Relaxed structures: R-3c LaAlO3(11-20) on Fd-3m Ca2Nb2O7(110)

2 cells of LaAlO3(11-20) on 1 of Ca2Nb2O7(110), with [2-201] along [1-10]; the film is strained by −2.4% and −2.7% in the plane and +1.4% along its normal. The learned potential PET-MAD placed the film on the substrate, for up to three pairs of terminations. DFT then relaxed up to 6 Å on each side of the interface, with the rest of the substrate held and the rest of the film rigid, and the same atoms of each slab alone.

The interface (28 Al, 20 Ca, 28 La, 20 Nb and 154 O atoms), relaxed in r2SCAN+rVV10:
250
Lattice="7.3645 0 0 0 10.415 0 0 0 53.76" pbc="T T F"
O 1.492 2.868 7.402
O 5.863 2.868 7.41
Nb 7.36 3.786 7.902
Ca 3.673 4.006 7.958
O 1.39 5.416 8.171
O 5.986 5.421 8.17
O 3.684 6.147 9.359
Ca 1.875 1.319 9.61
Ca 5.483 1.318 9.613
O 0 7.291 9.634
O 3.678 2.783 9.68
O 0.001 3.284 9.712
Nb 1.745 6.417 9.726
Nb 5.614 6.416 9.727
O 3.681 10.117 9.67
O 7.363 0.307 9.88
O 2.253 7.931 10.882
O 5.115 7.932 10.885
O 1.471 5.232 11.119
O 5.891 5.231 11.119
Nb 3.682 9.238 11.264
Ca 0.001 9.172 11.421
Nb 0 3.808 11.601
Ca 3.682 3.805 11.644
O 2.259 0.065 11.939
O 5.102 0.066 11.942
O 1.462 2.675 11.914
O 5.9 2.676 11.912
O 0 0.596 13.346
Nb 1.841 1.302 13.346
Nb 5.523 1.302 13.346
O 3.682 2.008 13.346
O 0 4.612 13.346
O 3.682 5.207 13.346
Ca 1.841 6.509 13.346
Ca 5.523 6.509 13.346
O 0 7.811 13.346
O 3.682 8.407 13.346
O 2.262 0 14.766
O 5.102 0 14.766
O 1.42 2.604 14.766
O 5.945 2.604 14.766
Nb 0 3.906 15.187
Ca 3.682 3.906 15.187
Ca 0 9.113 15.187
Nb 3.682 9.113 15.187
O 1.42 5.207 15.609
O 5.945 5.207 15.609
O 2.262 7.811 15.609
O 5.102 7.811 15.609
O 0 0 17.029
Ca 1.841 1.302 17.029
Ca 5.523 1.302 17.029
O 3.682 2.604 17.029
O 0 3.2 17.029
O 3.682 5.803 17.029
Nb 1.841 6.509 17.029
Nb 5.523 6.509 17.029
O 0 7.215 17.029
O 3.682 9.819 17.029
O 1.42 5.207 18.448
O 5.945 5.207 18.448
O 2.262 7.811 18.448
O 5.102 7.811 18.448
Nb 0 3.906 18.87
Ca 3.682 3.906 18.87
Ca 0 9.113 18.87
Nb 3.682 9.113 18.87
O 2.262 0 19.291
O 5.102 0 19.291
O 1.42 2.604 19.291
O 5.945 2.604 19.291
O 3.666 5.272 20.636
Ca 1.848 6.587 20.602
Ca 5.466 6.632 20.645
O 0.019 0.624 20.686
Nb 5.583 1.236 20.657
Nb 1.932 1.278 20.68
O 3.702 2.06 20.68
O 0.025 4.63 20.715
O 7.359 7.857 20.726
O 3.679 8.476 20.703
O 2.282 0.053 22.096
O 5.11 0.061 22.115
O 1.458 2.649 22.148
O 5.941 2.63 22.117
Ca 3.704 3.853 22.337
Nb 7.358 3.79 22.511
Ca 0.012 9.183 22.62
O 5.822 5.271 22.779
Nb 3.713 9.264 22.822
O 1.509 5.281 22.902
O 5.105 7.932 23.123
O 2.191 7.998 23.177
O 0.039 0.349 24.076
Ca 5.521 1.314 24.248
Nb 5.567 6.342 24.238
Nb 1.755 6.488 24.249
Ca 1.885 1.415 24.329
O 3.784 2.783 24.269
O 7.273 3.557 24.384
O 3.701 10.131 24.401
O 7.308 7.184 24.494
O 3.658 6.188 24.557
O 5.762 5.114 25.674
Ca 3.556 4.016 25.995
O 1.595 5.548 25.971
O 1.494 2.838 26.211
Nb 0.176 4.177 26.34
O 6.759 3.097 27.651
O 7.004 0.428 27.922
O 3.632 2.739 27.914
O 7.074 5.609 27.856
O 3.484 7.677 27.994
La 1.485 1.631 28.509
O 1.609 4.165 28.793
O 1.573 9.316 28.781
La 1.572 6.729 28.867
La 5.291 1.538 29.031
La 5.251 6.743 29.066
Al 3.373 9.165 29.124
O 5.232 9.334 29.087
Al 7.128 9.522 29.118
Al 3.385 3.99 29.239
Al 7.053 4.213 29.151
O 5.191 4.286 29.328
O 3.283 0.363 30.116
O 3.226 5.577 30.235
O 7.173 7.941 30.15
O 7.222 2.732 30.271
O 7.168 0.106 30.603
O 3.279 2.954 30.639
O 7.231 5.342 30.563
O 3.317 8.178 30.621
O 5.238 1.533 31.605
O 5.246 6.726 31.596
Al 3.381 1.523 31.738
Al 7.101 1.528 31.759
La 1.542 4.126 31.831
La 5.242 4.13 31.829
Al 7.094 6.731 31.759
Al 3.386 6.752 31.775
La 1.559 9.367 31.802
La 5.246 9.355 31.776
O 1.561 1.51 31.99
O 1.552 6.773 31.951
O 3.501 0.138 33.02
O 3.487 5.364 33.047
O 6.979 8.12 33.028
O 6.99 2.903 33.061
O 6.97 0.307 33.228
O 3.507 2.747 33.237
O 6.982 5.513 33.218
O 3.512 7.952 33.239
O 1.559 4.138 34.355
O 1.559 9.346 34.355
La 1.557 1.534 34.486
La 5.24 1.534 34.512
Al 3.4 4.137 34.499
Al 7.083 4.137 34.499
La 1.557 6.742 34.486
La 5.24 6.741 34.512
Al 3.4 9.344 34.499
Al 7.083 9.344 34.499
O 5.241 4.135 34.641
O 5.241 9.342 34.641
O 3.313 0.269 35.813
O 7.175 2.796 35.812
O 3.313 5.477 35.813
O 7.175 8.004 35.812
O 7.173 0.193 35.897
O 3.309 2.873 35.897
O 7.173 5.4 35.897
O 3.309 8.081 35.897
O 5.241 1.535 37.067
O 5.241 6.742 37.067
Al 3.4 1.533 37.211
Al 7.082 1.533 37.211
La 1.557 4.137 37.224
La 5.24 4.138 37.198
Al 3.4 6.741 37.211
Al 7.082 6.741 37.211
La 1.557 9.345 37.224
La 5.24 9.345 37.198
O 1.559 1.531 37.353
O 1.559 6.739 37.353
O 3.493 0.192 38.524
O 6.995 2.873 38.526
O 3.493 5.4 38.524
O 6.995 8.08 38.526
O 6.991 0.27 38.609
O 3.491 2.796 38.609
O 6.991 5.477 38.609
O 3.491 8.004 38.609
O 1.559 4.138 39.779
O 1.559 9.346 39.779
La 1.557 1.534 39.91
La 5.24 1.534 39.936
Al 3.4 4.137 39.923
Al 7.083 4.137 39.923
La 1.557 6.742 39.91
La 5.24 6.741 39.936
Al 3.4 9.344 39.923
Al 7.083 9.344 39.923
O 5.241 4.135 40.065
O 5.241 9.342 40.065
O 3.32 0.322 41.174
O 7.167 2.744 41.174
O 3.32 5.529 41.174
O 7.167 7.952 41.174
O 7.158 0.151 41.366
O 3.324 2.916 41.366
O 7.158 5.358 41.366
O 3.324 8.124 41.366
O 5.241 1.534 42.526
O 5.241 6.741 42.526
Al 3.396 1.537 42.637
Al 7.086 1.531 42.638
La 1.557 4.138 42.632
La 5.239 4.139 42.595
Al 3.396 6.744 42.637
Al 7.086 6.738 42.638
La 1.557 9.346 42.632
La 5.239 9.346 42.595
O 1.559 1.532 42.741
O 1.559 6.739 42.741
O 3.46 0.113 43.78
O 7.025 2.956 43.779
O 3.46 5.32 43.78
O 7.025 8.163 43.779
O 7.029 0.306 44.196
O 3.453 2.762 44.195
O 7.029 5.514 44.196
O 3.453 7.969 44.195
Al 7.066 3.933 45.283
Al 3.418 4.342 45.284
Al 7.066 9.141 45.283
Al 3.418 9.549 45.284
La 1.558 1.535 45.384
O 1.559 4.137 45.376
La 1.558 6.742 45.384
O 1.559 9.345 45.376
La 5.239 1.535 45.451
O 5.242 4.138 45.528
La 5.239 6.743 45.451
O 5.242 9.345 45.528
O 3.374 0.579 46.407
O 7.106 2.485 46.405
O 3.374 5.787 46.407
O 7.106 7.692 46.405

The strained slab of R-3c LaAlO3(11-20) alone (28 Al, 28 La and 84 O atoms), relaxed in r2SCAN+rVV10:
140
Lattice="7.3645 0 0 0 10.415 0 0 0 32" pbc="T T F"
O 7.062 0.572 6.793
O 3.432 2.508 6.792
O 7.062 5.78 6.793
O 3.432 7.716 6.793
La 1.565 1.54 7.731
O 1.565 4.144 7.689
La 1.565 6.747 7.731
O 1.565 9.352 7.689
La 5.247 1.54 7.798
O 5.247 4.143 7.835
La 5.247 6.747 7.798
O 5.247 9.351 7.835
Al 3.388 3.94 7.917
Al 7.105 4.348 7.917
Al 3.389 9.147 7.917
Al 7.105 9.555 7.917
O 3.353 0.318 8.988
O 7.142 2.762 8.988
O 3.353 5.526 8.988
O 7.142 7.969 8.988
O 7.147 0.114 9.421
O 3.345 2.966 9.421
O 7.147 5.322 9.422
O 3.345 8.173 9.421
O 5.247 1.541 10.446
O 5.247 6.749 10.447
Al 3.411 1.541 10.564
Al 7.082 1.539 10.564
La 1.565 4.144 10.597
La 5.247 4.144 10.562
Al 3.411 6.749 10.564
Al 7.082 6.746 10.564
La 1.565 9.351 10.597
La 5.247 9.351 10.562
O 1.565 1.539 10.672
O 1.565 6.747 10.672
O 3.484 0.153 11.827
O 7.012 2.927 11.827
O 3.484 5.36 11.827
O 7.012 8.135 11.827
O 7.001 0.332 12.034
O 3.49 2.749 12.034
O 7.001 5.539 12.034
O 3.49 7.956 12.034
O 1.565 4.145 13.144
O 1.565 9.352 13.144
La 1.563 1.541 13.275
La 5.245 1.54 13.301
Al 3.406 4.144 13.288
Al 7.088 4.144 13.288
La 1.563 6.748 13.275
La 5.245 6.748 13.301
Al 3.406 9.351 13.288
Al 7.088 9.351 13.288
O 5.247 4.142 13.43
O 5.247 9.349 13.43
O 3.319 0.276 14.602
O 7.181 2.803 14.601
O 3.319 5.484 14.602
O 7.181 8.01 14.601
O 7.179 0.199 14.686
O 3.314 2.88 14.686
O 7.179 5.407 14.686
O 3.314 8.088 14.686
O 5.247 1.541 15.857
O 5.247 6.749 15.857
Al 3.406 1.54 16
Al 7.088 1.54 16
La 1.563 4.144 16.013
La 5.245 4.145 15.987
Al 3.406 6.747 16
Al 7.088 6.747 16
La 1.563 9.351 16.013
La 5.245 9.352 15.987
O 1.565 1.538 16.142
O 1.565 6.745 16.142
O 3.499 0.199 17.313
O 7.001 2.88 17.315
O 3.499 5.407 17.313
O 7.001 8.087 17.315
O 6.997 0.276 17.398
O 3.497 2.803 17.398
O 6.997 5.484 17.398
O 3.497 8.011 17.398
O 1.565 4.145 18.569
O 1.565 9.352 18.569
La 1.563 1.541 18.7
La 5.245 1.54 18.725
Al 3.406 4.144 18.712
Al 7.088 4.144 18.712
La 1.563 6.748 18.7
La 5.245 6.748 18.725
Al 3.406 9.351 18.712
Al 7.088 9.351 18.712
O 5.247 4.142 18.854
O 5.247 9.349 18.854
O 3.326 0.329 19.963
O 7.172 2.751 19.963
O 3.326 5.536 19.963
O 7.172 7.958 19.963
O 7.163 0.158 20.155
O 3.33 2.923 20.155
O 7.163 5.365 20.155
O 3.33 8.131 20.155
O 5.247 1.541 21.316
O 5.247 6.748 21.316
Al 3.402 1.544 21.426
Al 7.092 1.538 21.427
La 1.563 4.145 21.421
La 5.244 4.146 21.384
Al 7.092 6.745 21.427
Al 3.402 6.751 21.426
La 1.563 9.353 21.421
La 5.244 9.353 21.384
O 1.564 1.539 21.53
O 1.564 6.746 21.53
O 3.465 0.119 22.569
O 7.031 2.962 22.568
O 3.465 5.327 22.569
O 7.031 8.17 22.568
O 7.035 0.313 22.985
O 3.459 2.769 22.984
O 7.035 5.521 22.985
O 3.459 7.976 22.984
Al 7.072 3.94 24.072
Al 3.424 4.349 24.073
Al 7.072 9.148 24.072
Al 3.424 9.556 24.073
La 1.564 1.542 24.173
La 5.245 1.542 24.24
O 1.564 4.144 24.165
La 1.564 6.749 24.173
La 5.245 6.75 24.24
O 1.564 9.351 24.165
O 5.248 4.145 24.317
O 5.248 9.352 24.317
O 3.379 0.586 25.196
O 7.112 2.492 25.194
O 3.379 5.794 25.196
O 7.112 7.699 25.194

The interface (28 Al, 20 Ca, 28 La, 20 Nb and 154 O atoms), relaxed in r2SCAN+rVV10:
250
Lattice="7.3645 0 0 0 10.415 0 0 0 53.76" pbc="T T F"
O 1.492 2.868 7.384
O 5.863 2.868 7.391
Nb 7.36 3.786 7.884
Ca 3.673 4.006 7.939
O 1.39 5.416 8.153
O 5.986 5.421 8.152
O 3.684 6.147 9.341
Ca 1.875 1.319 9.592
Ca 5.483 1.318 9.595
O 0 7.291 9.616
O 3.678 2.783 9.662
O 0.001 3.284 9.694
Nb 1.745 6.417 9.707
Nb 5.614 6.416 9.709
O 3.681 10.117 9.652
O 7.363 0.307 9.862
O 2.253 7.931 10.864
O 5.115 7.932 10.867
O 1.471 5.232 11.101
O 5.891 5.231 11.101
Nb 3.682 9.238 11.245
Ca 0.001 9.172 11.403
Nb 0 3.808 11.583
Ca 3.682 3.805 11.626
O 2.259 0.065 11.921
O 5.102 0.066 11.924
O 1.462 2.675 11.896
O 5.9 2.676 11.894
O 0 0.596 13.328
Nb 1.841 1.302 13.328
Nb 5.523 1.302 13.328
O 3.682 2.008 13.328
O 0 4.612 13.328
O 3.682 5.207 13.328
Ca 1.841 6.509 13.328
Ca 5.523 6.509 13.328
O 0 7.811 13.328
O 3.682 8.407 13.328
O 2.262 0 14.748
O 5.102 0 14.748
O 1.42 2.604 14.748
O 5.945 2.604 14.748
Nb 0 3.906 15.169
Ca 3.682 3.906 15.169
Ca 0 9.113 15.169
Nb 3.682 9.113 15.169
O 1.42 5.207 15.59
O 5.945 5.207 15.59
O 2.262 7.811 15.59
O 5.102 7.811 15.59
O 0 0 17.01
Ca 1.841 1.302 17.01
Ca 5.523 1.302 17.01
O 3.682 2.604 17.01
O 0 3.2 17.01
O 3.682 5.803 17.01
Nb 1.841 6.509 17.01
Nb 5.523 6.509 17.01
O 0 7.215 17.01
O 3.682 9.819 17.01
O 1.42 5.207 18.43
O 5.945 5.207 18.43
O 2.262 7.811 18.43
O 5.102 7.811 18.43
Nb 0 3.906 18.852
Ca 3.682 3.906 18.852
Ca 0 9.113 18.852
Nb 3.682 9.113 18.852
O 2.262 0 19.273
O 5.102 0 19.273
O 1.42 2.604 19.273
O 5.945 2.604 19.273
Nb 5.567 1.228 20.647
O 3.669 5.269 20.64
Ca 1.859 6.605 20.612
O 0.019 0.625 20.67
Nb 1.919 1.268 20.662
O 3.701 2.054 20.66
O 0.026 4.608 20.725
Ca 5.46 6.651 20.67
O 7.362 7.856 20.708
O 3.668 8.475 20.676
O 2.288 0.058 22.078
O 5.114 0.053 22.095
O 1.461 2.649 22.14
O 5.946 2.624 22.103
Ca 3.725 3.818 22.314
Nb 7.358 3.777 22.501
Ca 0.016 9.184 22.614
O 5.838 5.244 22.827
Nb 3.702 9.219 22.783
O 1.498 5.245 22.954
O 5.099 7.89 23.011
O 2.175 7.963 23.094
O 0.076 0.331 24.108
Ca 5.538 1.295 24.255
Ca 1.947 1.4 24.305
O 3.818 2.809 24.273
Nb 5.572 6.37 24.255
Nb 1.715 6.494 24.267
O 7.263 3.382 24.41
O 3.716 10.083 24.362
O 7.29 7.26 24.457
O 3.641 6.318 24.678
O 5.821 5.119 25.616
Ca 3.555 4.238 25.927
O 1.42 5.438 25.858
O 1.69 2.76 26.313
Nb 0.163 3.894 26.32
O 6.679 2.621 27.449
O 6.993 5.096 27.89
O 3.332 0.017 27.956
O 3.391 5.101 28.011
O 6.893 10.284 27.963
La 1.363 1.121 28.276
O 1.457 8.609 28.751
O 1.446 3.58 28.935
La 5.153 0.976 29.023
O 5.096 8.607 28.987
Al 6.927 3.614 29.133
La 1.469 6.16 29.059
La 5.127 6.173 29.144
Al 7.007 8.934 29.123
Al 3.233 8.993 29.098
O 5.056 3.52 29.245
Al 3.237 3.724 29.257
O 3.124 2.224 30.318
O 7.084 2.194 30.305
O 3.198 7.445 30.301
O 7.048 7.428 30.253
O 7.009 4.828 30.516
O 3.159 4.854 30.605
O 3.226 9.993 30.566
O 6.985 9.967 30.586
O 5.107 1.026 31.625
O 5.111 6.222 31.648
Al 3.249 0.984 31.742
Al 6.96 0.983 31.753
La 1.403 3.519 31.796
La 5.098 3.569 31.833
Al 3.26 6.203 31.822
Al 6.951 6.198 31.794
La 1.433 8.819 31.821
La 5.097 8.821 31.8
O 1.415 6.233 31.913
O 1.421 0.973 32.007
O 3.355 2.307 33.127
O 6.85 2.341 33.089
O 3.348 7.509 33.143
O 6.857 7.549 33.087
O 3.367 4.92 33.189
O 6.852 4.944 33.203
O 3.38 10.114 33.169
O 6.832 10.156 33.218
O 1.422 3.593 34.369
O 1.422 8.8 34.369
La 1.421 0.989 34.5
La 5.103 0.988 34.526
Al 3.264 3.591 34.513
Al 6.946 3.591 34.513
La 1.421 6.196 34.5
La 5.103 6.196 34.526
Al 3.264 8.799 34.513
Al 6.946 8.799 34.513
O 5.105 3.589 34.655
O 5.105 8.797 34.655
O 7.039 2.251 35.826
O 3.177 4.931 35.828
O 7.039 7.458 35.826
O 3.177 10.139 35.828
O 3.172 2.328 35.911
O 7.036 4.855 35.911
O 3.172 7.535 35.911
O 7.036 10.062 35.911
O 5.105 0.989 37.081
O 5.105 6.197 37.081
Al 3.264 0.988 37.225
Al 6.946 0.988 37.225
La 1.421 3.592 37.238
La 5.103 3.592 37.212
Al 3.264 6.195 37.225
Al 6.946 6.195 37.225
La 1.421 8.799 37.238
La 5.103 8.8 37.212
O 1.422 0.986 37.367
O 1.422 6.193 37.367
O 6.859 2.328 38.54
O 3.356 4.854 38.538
O 6.859 7.535 38.54
O 3.356 10.062 38.538
O 3.354 2.251 38.623
O 6.854 4.932 38.623
O 3.354 7.458 38.623
O 6.854 10.139 38.623
O 1.422 3.593 39.794
O 1.422 8.8 39.794
La 1.421 0.989 39.925
La 5.103 0.988 39.95
Al 3.264 3.591 39.937
Al 6.946 3.591 39.937
La 1.421 6.196 39.925
La 5.103 6.196 39.95
Al 3.264 8.799 39.937
Al 6.946 8.799 39.937
O 5.105 3.589 40.079
O 5.105 8.797 40.079
O 3.187 4.952 41.221
O 3.187 10.16 41.221
O 3.171 2.34 41.342
O 7.037 2.291 41.29
O 7.028 4.901 41.274
O 3.171 7.548 41.342
O 7.037 7.498 41.29
O 7.028 10.108 41.274
O 5.104 1.022 42.524
O 5.104 6.229 42.524
La 1.415 3.582 42.642
La 5.108 3.573 42.6
La 1.415 8.789 42.642
La 5.108 8.78 42.6
Al 3.262 0.999 42.654
Al 6.949 0.992 42.653
Al 3.262 6.206 42.654
Al 6.949 6.2 42.653
O 1.423 0.979 42.767
O 1.423 6.187 42.767
O 3.345 4.801 43.854
O 6.861 4.829 43.884
O 3.345 10.009 43.854
O 6.861 10.037 43.884
O 3.32 2.254 44.118
O 6.895 2.282 44.083
O 3.32 7.462 44.118
O 6.895 7.49 44.083
Al 3.29 3.734 45.309
Al 6.924 3.743 45.319
Al 3.29 8.941 45.309
Al 6.924 8.95 45.319
La 1.421 0.943 45.392
La 5.108 0.948 45.449
La 1.421 6.15 45.392
La 5.108 6.156 45.449
O 1.421 3.437 45.462
O 1.421 8.645 45.462
O 5.11 3.402 45.635
O 5.11 8.61 45.635
O 3.246 0.002 46.402
O 6.966 0.009 46.422
O 3.246 5.21 46.402
O 6.966 5.216 46.422

The strained slab of R-3c LaAlO3(11-20) alone (28 Al, 28 La and 84 O atoms), relaxed in r2SCAN+rVV10:
140
Lattice="7.3645 0 0 0 10.415 0 0 0 32" pbc="T T F"
O 3.327 5.185 6.79
O 6.955 5.181 6.812
O 3.327 10.393 6.79
O 6.955 10.388 6.812
O 1.46 3.395 7.58
O 1.46 8.602 7.58
La 1.461 0.94 7.716
La 1.461 6.148 7.716
La 5.138 0.939 7.799
O 5.136 3.425 7.784
La 5.138 6.146 7.799
O 5.136 8.632 7.784
Al 3.272 3.731 7.9
Al 7.008 3.722 7.909
Al 3.272 8.938 7.9
Al 7.008 8.929 7.909
O 7.049 2.235 9.083
O 3.231 2.262 9.117
O 7.049 7.443 9.083
O 3.23 7.47 9.117
O 3.2 4.812 9.33
O 3.2 10.02 9.331
O 7.071 4.783 9.363
O 7.071 9.991 9.363
O 5.139 0.971 10.422
O 5.139 6.178 10.422
Al 3.299 0.974 10.561
Al 6.978 0.982 10.56
La 1.462 3.552 10.604
La 5.134 3.565 10.566
Al 3.299 6.181 10.561
Al 6.978 6.189 10.56
La 1.462 8.759 10.604
La 5.134 8.773 10.566
O 1.456 1.008 10.709
O 1.456 6.215 10.709
O 3.395 2.28 11.92
O 6.879 2.332 11.866
O 3.39 4.889 11.945
O 3.395 7.488 11.92
O 6.879 7.54 11.866
O 3.39 10.096 11.945
O 6.89 4.942 12
O 6.89 10.15 12
O 1.456 3.577 13.144
O 1.456 8.784 13.144
La 1.455 0.973 13.275
La 5.137 0.972 13.3
Al 3.298 3.576 13.288
Al 6.98 3.576 13.288
La 1.455 6.18 13.275
La 5.137 6.18 13.3
Al 3.298 8.783 13.288
Al 6.98 8.783 13.288
O 5.139 3.574 13.43
O 5.139 8.781 13.43
O 7.073 2.235 14.601
O 3.211 4.915 14.602
O 7.073 7.442 14.601
O 3.211 10.123 14.602
O 3.206 2.312 14.686
O 7.07 4.839 14.686
O 3.206 7.519 14.686
O 7.07 10.046 14.686
O 5.139 0.973 15.856
O 5.139 6.181 15.856
Al 3.298 0.972 16
Al 6.98 0.972 16
La 1.455 3.576 16.012
La 5.137 3.576 15.987
Al 3.298 6.179 16
Al 6.98 6.179 16
La 1.455 8.783 16.012
La 5.137 8.784 15.987
O 1.456 0.97 16.142
O 1.456 6.177 16.142
O 6.893 2.312 17.314
O 3.39 4.838 17.313
O 6.893 7.519 17.314
O 3.39 10.046 17.313
O 3.388 2.235 17.398
O 6.888 4.916 17.398
O 3.388 7.442 17.398
O 6.888 10.123 17.398
O 1.456 3.577 18.568
O 1.456 8.784 18.568
La 1.455 0.973 18.699
La 5.137 0.972 18.724
Al 3.298 3.576 18.712
Al 6.98 3.576 18.712
La 1.455 6.18 18.699
La 5.137 6.18 18.724
Al 3.298 8.783 18.712
Al 6.98 8.783 18.712
O 5.139 3.574 18.854
O 5.139 8.781 18.854
O 3.221 4.937 19.996
O 7.062 4.885 20.049
O 3.221 10.144 19.996
O 7.062 10.092 20.049
O 3.205 2.325 20.116
O 7.071 2.275 20.064
O 3.205 7.532 20.116
O 7.071 7.482 20.064
O 5.138 1.006 21.298
O 5.138 6.213 21.298
Al 3.296 0.983 21.429
Al 6.983 0.977 21.427
La 1.449 3.566 21.417
La 5.142 3.557 21.375
Al 3.296 6.191 21.429
Al 6.983 6.184 21.427
La 1.449 8.774 21.417
La 5.142 8.764 21.375
O 1.457 0.963 21.542
O 1.457 6.171 21.542
O 3.379 4.785 22.628
O 3.379 9.993 22.628
O 6.895 4.813 22.659
O 6.895 10.021 22.659
O 3.354 2.238 22.893
O 6.929 2.266 22.858
O 3.354 7.446 22.893
O 6.929 7.474 22.858
Al 3.324 3.718 24.084
Al 6.958 3.727 24.094
Al 3.324 8.926 24.084
Al 6.958 8.934 24.094
La 1.455 0.927 24.166
La 5.142 0.932 24.224
O 1.455 3.421 24.236
La 1.455 6.135 24.166
La 5.142 6.14 24.224
O 1.455 8.629 24.236
O 5.144 3.387 24.409
O 5.144 8.594 24.409
O 3.28 5.194 25.177
O 7 5.201 25.197
O 3.28 10.402 25.177
O 7 10.408 25.197
